Relaxed structures from a DFT study of a Si dangling bond (backed by three Si, a centre of the Pb family) near the interface of SiO2 on Si(001) (model 2)

They can include metastable forms and reference structures, such as a clean host or a free molecule. Learned potentials proposed many of the starting structures, and made any amorphous part.

A reaction's end (H7O84Si167, net moment 1 μB), relaxed in r2SCAN:
258
Lattice="12.1738 0 0 0 12.1738 0 0.0833 -0.0539 29.9199" pbc="T T T"
H 12.122 8.182 0.053
Si 9.068 6.952 0.208
Si 7.029 10.747 0.53
Si 4.106 5.25 0.662
O 7.851 7.937 0.659
Si 0.933 0.411 0.813
O 8.601 5.579 0.929
H 3.521 1.232 1.121
Si 10.055 3.012 1.085
O 3.866 6.801 1.054
Si 11.163 7.76 1.089
O 2.043 11.426 1.14
Si 4.908 1.758 1.217
Si 0.018 4.101 1.214
Si 10.909 11.646 1.257
Si 7.315 8.847 1.936
O 2.984 9.104 1.881
Si 6.146 0.052 2.207
Si 8.731 4.595 2.232
Si 1.129 2.34 2.292
Si 4.735 3.76 2.365
Si 3.539 7.654 2.41
Si 9.917 1.154 2.476
Si 12.052 6.072 2.46
Si 10.992 9.659 2.464
Si 2.511 10.568 2.452
Si 6.735 4.279 3.532
Si 5.585 8.007 3.503
Si 7.926 0.666 3.631
Si 9.029 9.195 3.618
Si 4.351 11.501 3.612
Si 2.952 3.012 3.675
Si 1.793 6.683 3.7
Si 10.27 5.465 3.82
Si 0.634 10.229 3.826
Si 11.642 1.82 3.87
Si 6.126 6.134 4.894
Si 3.674 1.171 4.969
Si 7.305 2.484 4.987
Si 2.388 4.847 5.048
Si 9.635 7.358 5.043
Si 4.935 9.72 5.016
Si 8.488 11.001 5.016
Si 0.044 12.114 5.126
Si 10.968 3.663 5.156
Si 1.219 8.437 5.167
Si 5.481 1.84 6.345
Si 4.287 5.491 6.306
Si 1.891 0.573 6.413
Si 9.107 3.043 6.425
Si 7.853 6.713 6.404
Si 11.496 7.898 6.433
Si 3.098 9.103 6.404
Si 6.701 10.368 6.404
Si 10.331 11.551 6.403
Si 0.612 4.282 6.483
Si 6.087 0.024 7.733
Si 4.879 3.672 7.712
Si 3.676 7.283 7.747
Si 9.733 1.204 7.763
Si 1.249 2.41 7.764
Si 8.498 4.884 7.765
Si 12.137 6.101 7.819
Si 7.277 8.541 7.77
Si 10.933 9.74 7.782
Si 2.476 10.931 7.774
Si 7.907 0.598 9.108
Si 11.585 1.794 9.112
Si 3.064 3.053 9.11
Si 6.683 4.264 9.123
Si 1.828 6.729 9.122
Si 5.46 7.933 9.134
Si 9.106 9.135 9.13
Si 0.614 10.348 9.117
Si 4.285 11.586 9.119
Si 10.313 5.474 9.16
Si 12.186 -0.02 10.51
Si 3.663 1.222 10.487
Si 7.283 2.406 10.464
Si 10.951 3.612 10.464
Si 2.438 4.887 10.456
Si 6.096 6.114 10.477
Si 9.724 7.333 10.499
Si 1.222 8.55 10.509
Si 4.863 9.774 10.493
Si 8.507 10.962 10.491
Si 9.121 2.97 11.803
Si 0.604 4.268 11.799
Si 4.268 5.499 11.813
Si 1.855 0.59 11.87
Si 5.477 1.809 11.866
Si 7.902 6.754 11.858
Si 11.546 7.952 11.862
Si 3.038 9.206 11.871
Si 6.681 10.383 11.856
Si 10.338 11.539 11.86
Si 8.527 4.842 13.066
Si 3.684 7.35 13.14
Si 9.695 1.16 13.228
Si 1.249 2.457 13.151
Si 4.895 3.676 13.173
Si 12.144 6.09 13.151
Si 7.316 8.613 13.244
Si 6.027 -0.021 13.271
Si 10.946 9.756 13.291
Si 2.425 10.975 13.344
Si 1.823 6.768 14.41
Si 11.588 1.828 14.461
Si 3.083 3.063 14.516
Si 6.767 4.272 14.481
Si 10.281 5.442 14.464
Si 7.849 0.543 14.63
Si 5.482 7.952 14.55
Si 9.12 9.191 14.693
Si 0.554 10.405 14.715
Si 4.262 11.525 14.757
Si 2.555 5.01 15.729
Si 10.98 3.632 15.803
Si 6.395 6.18 15.79
Si 9.405 7.137 15.847
Si 7.391 2.498 15.87
Si 1.088 8.422 15.906
Si 12.127 0.172 16.024
Si 3.672 1.309 15.988
Si 4.821 9.577 16.131
Si 8.461 10.979 16.173
O 7.886 6.651 16.427
Si 0.599 4.571 16.984
Si 4.401 5.716 17.025
Si 11.457 7.373 17.095
Si 5.6 1.933 17.243
Si 9.353 2.619 17.201
Si 10.082 0.272 17.267
Si 1.751 1.031 17.326
Si 2.828 9.054 17.413
O 12.11 5.956 17.591
Si 6.738 9.873 17.555
H 2.389 10.386 17.894
O 6.237 0.671 18.037
H 2.086 0.027 18.353
O 5.312 3.014 18.428
Si 1.411 3.077 18.525
O 11.32 8.226 18.465
O 9.143 3.385 18.663
Si 4.314 4.235 18.8
O 3.016 8.146 18.792
Si 6.071 11.562 18.999
O 2.844 3.614 19.11
Si 7.289 8.316 19.344
O 9.803 10.182 19.272
O 8.855 7.799 19.409
Si 10.455 11.657 19.435
O 6.274 7.041 19.509
Si 10.226 8.66 19.552
O 4.546 11.549 19.57
O 0.402 2.911 19.784
O 12.03 11.635 19.878
O 4.858 4.896 20.17
Si 8.883 3.221 20.258
O 7.073 11.691 20.27
Si 2.943 8.242 20.417
O 7.857 1.997 20.493
H 7.068 9.144 20.553
O 9.643 0.129 20.684
Si 5.38 6.333 20.682
O 2.308 0.043 20.781
O 1.455 7.879 20.938
O 3.239 9.737 20.923
Si 3.642 11.291 20.883
Si 8.101 0.493 21.037
O 10.275 2.896 21.011
O 8.226 4.519 20.977
O 4.092 7.263 21.027
O 10.99 8.63 20.963
Si 11.863 2.733 21.214
Si 0.739 12.084 21.175
Si 12.208 7.878 21.716
O 0.136 1.284 21.771
O 11.718 6.343 21.801
O 6.307 5.998 21.976
O 4.503 11.616 22.206
O 0.138 3.822 22.303
Si 7.343 4.792 22.323
O 0.687 10.954 22.305
H 7.902 0.381 22.483
O 6.603 3.408 22.757
Si 12.018 5.261 22.95
O 0.125 8.604 23.173
O 8.26 5.224 23.592
Si 12.236 10.18 23.561
Si 4.592 -0.038 23.728
O 4.989 1.522 23.671
O 1.16 5.776 23.71
O 10.725 10.729 23.783
O 10.828 5.272 24.026
Si 6.106 2.606 24.074
O 3.146 11.91 24.422
Si 9.433 4.771 24.619
O 5.71 11.354 24.579
O 9.536 3.155 24.721
O 8.211 10.615 24.746
O 7.317 1.824 24.832
O 6.335 8.845 24.941
O 0.973 10.464 24.877
O 3.243 5.231 25.016
O 5.643 6.304 24.958
Si 9.728 11.077 25.012
O 5.442 3.687 25.066
O 9.658 0.519 25.222
Si 1.657 5.399 25.185
Si 6.73 10.364 25.322
Si 8.824 1.894 25.435
Si 4.748 5.065 25.493
Si 2.394 10.966 25.489
O 0.987 3.97 25.603
Si 6.059 7.569 25.875
O 3.329 9.701 25.871
O 9.214 5.437 26.082
O 1.271 6.615 26.189
O 10.302 10.166 26.217
O 2.922 2.447 26.56
O 7.387 7.231 26.731
O 0.46 1.55 26.81
Si 1.387 2.904 26.765
O 4.854 7.879 26.909
O 2.152 11.74 26.885
O 8.762 2.217 27.016
O 6.67 10.533 26.953
O 4.738 5.132 27.11
H 3.634 2.646 27.178
Si 8.287 6.009 27.28
Si 3.74 8.979 27.27
O 12.019 8.5 27.491
Si 1.092 7.427 27.581
Si 11.126 9.869 27.564
Si 0.904 0.224 27.665
O 7.314 4.797 27.767
O 12.001 11.208 27.841
O 2.43 8.289 27.916
O 5.438 2.903 28.081
O 1.145 3.689 28.142
Si 5.778 4.495 28.154
O 5.503 0.28 28.258
O 4.432 10.03 28.306
Si 5.841 10.854 28.339
O 9.292 0.147 28.49
Si 8.874 1.713 28.531
O 9.162 6.582 28.523
O 0.919 6.278 28.727
O 10.005 9.781 28.757
Si 5.863 1.658 29.041
O 1.271 0.739 29.161
O 7.457 1.8 29.299
Si 1.309 4.787 29.294
O 9.869 2.651 29.394
O 5.491 5.123 29.606
Si 9.396 11.09 29.58
O 2.88 4.723 29.749

A reaction's end (H7O84Si167, net moment 1 μB), relaxed in r2SCAN:
258
Lattice="12.1738 0 0 0 12.1738 0 0.0833 -0.0539 29.9199" pbc="T T T"
H 12.126 8.182 0.053
Si 9.074 6.954 0.212
Si 7.035 10.753 0.528
Si 4.11 5.252 0.668
O 7.856 7.941 0.658
Si 0.941 0.413 0.814
O 8.606 5.583 0.935
H 3.534 1.235 1.116
Si 10.067 3.015 1.091
O 3.864 6.803 1.058
Si 11.17 7.76 1.092
O 2.05 11.426 1.14
Si 4.919 1.764 1.219
Si 0.03 4.103 1.215
Si 10.916 11.648 1.255
Si 7.32 8.85 1.935
O 2.99 9.103 1.884
Si 6.154 0.055 2.207
Si 8.739 4.594 2.235
Si 1.139 2.339 2.294
Si 4.742 3.762 2.37
Si 3.544 7.654 2.415
Si 9.927 1.154 2.479
Si 12.06 6.071 2.463
Si 10.999 9.66 2.463
Si 2.518 10.568 2.453
Si 6.743 4.275 3.536
Si 5.593 8.003 3.504
Si 7.935 0.663 3.633
Si 9.036 9.191 3.617
Si 4.36 11.498 3.612
Si 2.962 3.007 3.679
Si 1.801 6.678 3.705
Si 10.28 5.461 3.822
Si 0.642 10.226 3.827
Si 11.653 1.815 3.873
Si 6.135 6.129 4.896
Si 3.684 1.165 4.974
Si 7.313 2.478 4.99
Si 9.643 7.353 5.043
Si 4.943 9.716 5.015
Si 8.496 10.995 5.016
Si 2.397 4.84 5.051
Si 0.054 12.109 5.128
Si 10.978 3.657 5.157
Si 1.226 8.433 5.168
Si 4.296 5.481 6.309
Si 1.901 0.563 6.417
Si 5.493 1.829 6.351
Si 9.118 3.034 6.425
Si 7.862 6.705 6.405
Si 11.505 7.889 6.433
Si 3.108 9.094 6.404
Si 6.71 10.36 6.404
Si 10.34 11.54 6.402
Si 0.623 4.271 6.486
Si 6.101 0.011 7.74
Si 4.888 3.659 7.716
Si 3.685 7.271 7.747
Si 9.744 1.193 7.762
Si 1.257 2.398 7.77
Si 8.507 4.873 7.765
Si 12.148 6.089 7.817
Si 7.285 8.532 7.769
Si 10.942 9.729 7.781
Si 2.488 10.92 7.775
Si 7.927 0.583 9.113
Si 11.591 1.775 9.117
Si 3.074 3.037 9.116
Si 6.695 4.248 9.125
Si 1.837 6.713 9.124
Si 5.47 7.917 9.134
Si 9.114 9.121 9.127
Si 0.626 10.331 9.116
Si 4.297 11.57 9.123
Si 10.326 5.46 9.156
Si 3.673 1.203 10.494
Si 7.294 2.388 10.467
Si 10.952 3.595 10.463
Si 2.446 4.87 10.459
Si 6.107 6.098 10.476
Si 9.735 7.318 10.492
Si 1.231 8.534 10.509
Si 4.874 9.756 10.494
Si 8.532 10.946 10.495
Si 12.2 12.132 10.513
Si 9.125 2.957 11.813
Si 0.608 4.241 11.793
Si 4.28 5.48 11.814
Si 6.699 10.369 11.846
Si 1.865 0.563 11.877
Si 5.489 1.79 11.869
Si 7.919 6.73 11.851
Si 11.553 7.939 11.859
Si 3.049 9.184 11.872
Si 10.37 11.503 11.876
Si 1.252 2.43 13.15
Si 8.513 4.824 13.087
Si 12.13 6.064 13.129
Si 3.696 7.329 13.141
Si 9.713 1.134 13.216
Si 4.908 3.656 13.174
Si 7.358 8.6 13.218
Si 10.99 9.723 13.331
Si 6.035 12.126 13.27
Si 2.436 10.943 13.355
Si 1.811 6.721 14.376
Si 11.6 1.789 14.465
Si 3.088 3.024 14.506
Si 6.751 4.266 14.516
Si 10.28 5.424 14.466
Si 5.528 7.953 14.509
Si 7.87 0.518 14.604
Si 9.14 9.169 14.705
Si 0.611 10.344 14.778
Si 4.272 11.491 14.761
Si 2.549 4.964 15.694
Si 7.4 2.452 15.849
Si 10.976 3.6 15.786
Si 6.368 6.194 15.807
Si 9.409 7.114 15.864
Si 12.149 0.139 16.046
Si 3.673 1.269 15.982
Si 1.181 8.335 15.964
Si 4.872 9.556 16.12
Si 8.489 10.986 16.164
O 7.878 6.649 16.434
Si 0.608 4.497 16.959
Si 4.244 6.005 17.017
Si 11.49 7.305 17.117
Si 5.573 1.988 17.203
Si 9.348 2.61 17.188
Si 10.089 0.282 17.268
Si 1.768 1.011 17.317
Si 3.238 8.185 17.282
O 12.12 5.872 17.597
Si 6.756 9.946 17.552
O 5.312 3.307 18.12
O 6.068 0.832 18.223
H 1.31 10.578 18.226
H 1.035 9.899 18.353
Si 1.453 3.034 18.53
O 11.336 8.12 18.51
O 9.131 3.383 18.646
Si 4.274 4.401 18.712
O 3.062 8.443 18.899
Si 6.007 11.603 19.009
O 2.884 3.628 19.058
O 9.869 10.172 19.195
O 8.849 7.832 19.428
Si 7.297 8.388 19.361
Si 10.428 11.672 19.439
O 6.26 7.127 19.514
Si 10.245 8.654 19.552
O 4.491 11.399 19.564
O 0.463 2.935 19.808
O 11.987 11.723 19.909
O 4.876 4.948 20.11
Si 8.892 3.208 20.243
O 6.996 11.707 20.294
O 7.856 1.995 20.484
Si 2.962 8.317 20.509
H 7.093 9.209 20.576
O 2.29 0.033 20.732
O 9.574 0.062 20.698
Si 5.39 6.37 20.674
O 1.457 7.907 20.941
Si 3.626 11.294 20.923
Si 8.05 0.491 21.046
O 10.296 2.851 20.959
O 8.259 4.507 20.982
O 4.093 7.276 21.049
O 10.996 8.678 20.973
Si 11.881 2.752 21.216
O 3.244 9.752 21.178
Si 0.734 12.121 21.186
Si 12.212 7.916 21.722
O 0.177 1.326 21.811
O 11.713 6.384 21.808
O 6.328 6.001 21.95
O 4.511 11.768 22.181
O 0.096 3.861 22.303
Si 7.359 4.795 22.315
O 0.687 10.986 22.31
H 7.85 0.407 22.494
O 6.609 3.42 22.759
Si 12.012 5.301 22.956
O 0.136 8.634 23.181
O 8.268 5.236 23.587
Si 0.067 10.21 23.567
Si 4.595 0.017 23.734
O 4.98 1.579 23.745
O 1.169 5.791 23.707
O 10.728 10.752 23.784
O 10.831 5.324 24.042
Si 6.127 2.642 24.098
O 3.15 11.923 24.413
Si 9.44 4.796 24.622
O 5.716 11.377 24.552
O 9.562 3.18 24.72
O 7.343 1.85 24.837
O 8.216 10.652 24.75
O 6.344 8.875 24.941
O 0.975 10.493 24.884
O 3.254 5.228 25.007
O 5.634 6.348 24.961
Si 9.736 11.101 25.016
O 5.499 3.74 25.093
O 9.681 0.543 25.227
Si 1.669 5.409 25.181
Si 6.731 10.397 25.315
Si 8.851 1.92 25.438
Si 4.758 5.099 25.502
Si 2.402 10.985 25.489
O 0.992 3.982 25.598
Si 6.067 7.604 25.88
O 3.333 9.717 25.871
O 9.21 5.454 26.085
O 1.292 6.624 26.188
O 10.309 10.181 26.216
O 2.932 2.467 26.55
O 7.395 7.255 26.732
O 0.469 1.561 26.809
Si 1.394 2.916 26.759
O 4.87 7.914 26.922
O 6.66 10.566 26.945
O 2.168 11.76 26.886
O 8.79 2.241 27.019
O 4.735 5.167 27.119
H 3.64 2.649 27.178
Si 8.287 6.028 27.282
Si 3.744 9.003 27.275
O 12.028 8.507 27.486
Si 1.103 7.437 27.579
Si 11.136 9.879 27.56
Si 0.914 0.236 27.665
O 7.31 4.819 27.767
O 12.014 11.216 27.837
O 2.436 8.304 27.917
O 5.435 2.925 28.082
O 1.152 3.699 28.137
Si 5.775 4.517 28.156
O 5.505 0.304 28.26
O 4.427 10.06 28.31
Si 5.839 10.878 28.337
O 9.293 0.157 28.49
Si 8.886 1.726 28.531
O 9.166 6.591 28.526
O 0.932 6.286 28.726
O 10.015 9.791 28.753
Si 5.869 1.681 29.041
O 1.279 0.747 29.163
O 7.464 1.824 29.289
Si 1.318 4.793 29.293
O 9.885 2.653 29.4
O 5.497 5.133 29.615
Si 9.402 11.097 29.577
O 2.888 4.722 29.75

A reaction's end (H7O84Si167, net moment 1 μB), relaxed in r2SCAN:
258
Lattice="12.1738 0 0 0 12.1738 0 0.0833 -0.0539 29.9199" pbc="T T T"
H 12.127 8.191 0.052
Si 9.071 6.96 0.203
Si 7.027 10.756 0.539
Si 4.108 5.257 0.662
O 7.854 7.943 0.657
Si 0.933 0.418 0.816
O 8.608 5.585 0.921
H 3.523 1.24 1.118
Si 10.062 3.018 1.088
O 3.865 6.809 1.05
Si 11.167 7.766 1.086
O 2.044 11.432 1.138
Si 4.909 1.768 1.217
Si 0.025 4.106 1.214
Si 10.909 11.653 1.256
Si 7.318 8.85 1.935
O 2.987 9.11 1.879
Si 6.146 0.063 2.21
Si 8.735 4.601 2.226
Si 1.134 2.345 2.295
Si 4.736 3.768 2.366
Si 3.542 7.66 2.407
Si 2.514 10.574 2.449
Si 9.921 1.16 2.479
Si 12.056 6.077 2.457
Si 10.995 9.664 2.461
Si 6.739 4.283 3.528
Si 5.588 8.01 3.5
Si 7.929 0.672 3.632
Si 9.033 9.198 3.614
Si 4.353 11.506 3.612
Si 2.957 3.015 3.677
Si 1.798 6.685 3.697
Si 10.274 5.469 3.814
Si 0.638 10.232 3.824
Si 11.647 1.822 3.871
Si 6.13 6.136 4.89
Si 3.679 1.173 4.973
Si 7.308 2.489 4.985
Si 2.391 4.849 5.047
Si 9.641 7.36 5.037
Si 4.94 9.723 5.012
Si 8.493 11.003 5.011
Si 0.051 12.116 5.125
Si 10.972 3.666 5.153
Si 1.225 8.438 5.162
Si 5.489 1.84 6.347
Si 4.292 5.489 6.303
Si 1.895 0.573 6.415
Si 9.112 3.045 6.421
Si 7.858 6.715 6.396
Si 11.503 7.895 6.425
Si 3.105 9.102 6.399
Si 6.706 10.369 6.4
Si 10.336 11.548 6.397
Si 0.616 4.281 6.482
Si 6.099 0.021 7.734
Si 4.884 3.671 7.712
Si 3.681 7.28 7.742
Si 9.739 1.202 7.754
Si 1.251 2.41 7.767
Si 8.504 4.888 7.757
Si 12.14 6.099 7.816
Si 7.282 8.54 7.763
Si 10.941 9.735 7.772
Si 2.485 10.929 7.77
Si 7.925 0.592 9.107
Si 11.583 1.788 9.111
Si 3.069 3.05 9.111
Si 6.693 4.267 9.117
Si 1.833 6.722 9.116
Si 5.467 7.927 9.128
Si 9.114 9.127 9.117
Si 0.622 10.34 9.108
Si 4.295 11.581 9.116
Si 10.316 5.473 9.156
Si 3.671 1.215 10.485
Si 7.299 2.409 10.451
Si 10.945 3.607 10.46
Si 2.443 4.885 10.456
Si 6.101 6.112 10.476
Si 9.722 7.33 10.496
Si 1.225 8.542 10.5
Si 4.874 9.766 10.487
Si 8.537 10.95 10.483
Si 12.193 12.143 10.501
Si 5.494 1.819 11.844
Si 9.12 2.971 11.813
Si 0.603 4.253 11.784
Si 4.276 5.497 11.817
Si 6.706 10.376 11.83
Si 1.858 0.574 11.86
Si 7.902 6.748 11.863
Si 11.547 7.945 11.853
Si 3.044 9.195 11.857
Si 10.368 11.51 11.87
Si 1.252 2.442 13.132
Si 8.501 4.838 13.091
Si 12.12 6.071 13.126
Si 3.682 7.35 13.143
Si 6.061 -0.017 13.221
Si 9.715 1.143 13.211
Si 4.905 3.67 13.171
Si 7.331 8.622 13.242
Si 10.986 9.726 13.325
Si 2.434 10.955 13.332
Si 11.605 1.797 14.447
Si 1.798 6.731 14.373
Si 3.087 3.031 14.491
Si 6.739 4.285 14.523
Si 10.271 5.432 14.468
Si 5.483 7.987 14.536
Si 7.873 0.529 14.6
Si 9.137 9.174 14.707
Si 4.298 11.534 14.673
Si 0.612 10.349 14.767
Si 2.538 4.967 15.681
Si 10.973 3.601 15.775
Si 6.345 6.22 15.821
Si 3.682 1.275 15.946
Si 7.4 2.461 15.853
Si 9.4 7.119 15.874
Si 12.151 0.144 16.016
Si 1.155 8.334 15.967
Si 8.486 10.986 16.163
Si 4.763 9.697 16.267
O 7.863 6.661 16.436
Si 0.609 4.483 16.952
Si 4.228 5.96 17.034
Si 11.482 7.288 17.132
Si 5.579 1.964 17.202
Si 9.355 2.607 17.186
H 3.86 10.564 17.182
Si 10.104 0.275 17.254
Si 1.804 0.909 17.328
Si 3.179 8.097 17.305
O 12.12 5.853 17.601
Si 6.77 9.942 17.57
O 5.314 3.269 18.14
O 6.081 0.806 18.218
H 2.155 11.968 18.243
Si 1.453 2.988 18.504
O 11.34 8.09 18.532
O 9.15 3.382 18.646
Si 4.268 4.356 18.722
O 2.964 8.438 18.899
Si 6.051 11.594 19.039
O 2.876 3.587 19.059
O 9.894 10.163 19.189
O 8.846 7.831 19.441
Si 7.29 8.371 19.362
Si 10.489 11.653 19.413
O 6.259 7.101 19.5
Si 10.247 8.643 19.562
O 4.549 11.405 19.635
O 0.452 2.887 19.777
O 12.06 11.666 19.867
O 4.868 4.923 20.112
Si 8.907 3.217 20.244
O 7.067 11.703 20.303
O 7.894 1.987 20.491
Si 2.935 8.303 20.515
H 7.062 9.182 20.581
O 9.655 0.08 20.669
Si 5.382 6.352 20.662
O 2.329 0.028 20.806
Si 8.128 0.486 21.044
O 10.309 2.889 20.976
O 8.247 4.509 20.97
O 4.081 7.26 21.016
O 1.447 7.89 20.989
O 10.983 8.667 20.99
Si 3.658 11.273 20.97
Si 11.894 2.735 21.201
O 3.244 9.733 21.177
Si 0.754 12.091 21.183
Si 12.191 7.899 21.747
O 0.161 1.294 21.783
O 11.695 6.365 21.814
O 6.315 5.993 21.944
O 4.546 11.701 22.241
O 0.15 3.844 22.278
Si 7.353 4.791 22.307
O 0.666 10.955 22.305
H 7.956 0.393 22.496
O 6.607 3.413 22.753
Si 12.019 5.272 22.946
O 0.102 8.617 23.208
O 8.266 5.233 23.576
Si 12.222 10.199 23.575
O 4.966 1.578 23.738
O 1.163 5.787 23.707
Si 4.593 0.013 23.774
O 10.714 10.755 23.792
O 10.836 5.27 24.028
Si 6.116 2.64 24.092
O 3.137 11.93 24.433
Si 9.433 4.784 24.614
O 5.705 11.407 24.635
O 9.538 3.169 24.726
O 7.323 1.841 24.837
O 8.204 10.646 24.762
O 6.321 8.886 24.95
O 0.964 10.491 24.886
O 3.246 5.23 25.011
O 5.623 6.354 24.957
Si 9.724 11.098 25.025
O 5.491 3.744 25.081
O 9.664 0.538 25.241
Si 1.66 5.409 25.182
Si 6.727 10.398 25.347
Si 8.827 1.912 25.445
Si 4.752 5.101 25.498
Si 2.388 10.982 25.498
O 0.988 3.98 25.599
Si 6.054 7.607 25.881
O 3.32 9.713 25.877
O 9.208 5.46 26.071
O 1.281 6.625 26.188
O 10.3 10.176 26.222
O 2.925 2.46 26.554
O 7.389 7.257 26.723
O 0.461 1.56 26.809
Si 1.388 2.914 26.761
O 4.86 7.91 26.929
O 2.153 11.751 26.898
O 8.762 2.238 27.025
O 6.678 10.542 26.98
O 4.735 5.163 27.115
H 3.634 2.654 27.176
Si 8.285 6.032 27.271
Si 3.735 9.001 27.281
O 12.02 8.509 27.491
Si 1.094 7.437 27.58
Si 11.126 9.878 27.567
Si 0.901 0.236 27.67
O 7.311 4.822 27.76
O 11.998 11.219 27.845
O 2.428 8.302 27.923
O 5.441 2.922 28.077
O 1.147 3.698 28.138
Si 5.777 4.515 28.151
O 5.508 0.299 28.263
O 4.421 10.058 28.314
Si 5.836 10.872 28.354
O 9.283 0.157 28.492
Si 8.875 1.725 28.537
O 9.162 6.599 28.516
O 0.92 6.285 28.725
O 10.005 9.79 28.761
Si 5.866 1.679 29.042
O 1.266 0.753 29.166
O 7.459 1.823 29.306
Si 1.312 4.794 29.291
O 9.88 2.654 29.397
O 5.495 5.132 29.609
Si 9.393 11.099 29.581
O 2.884 4.729 29.745
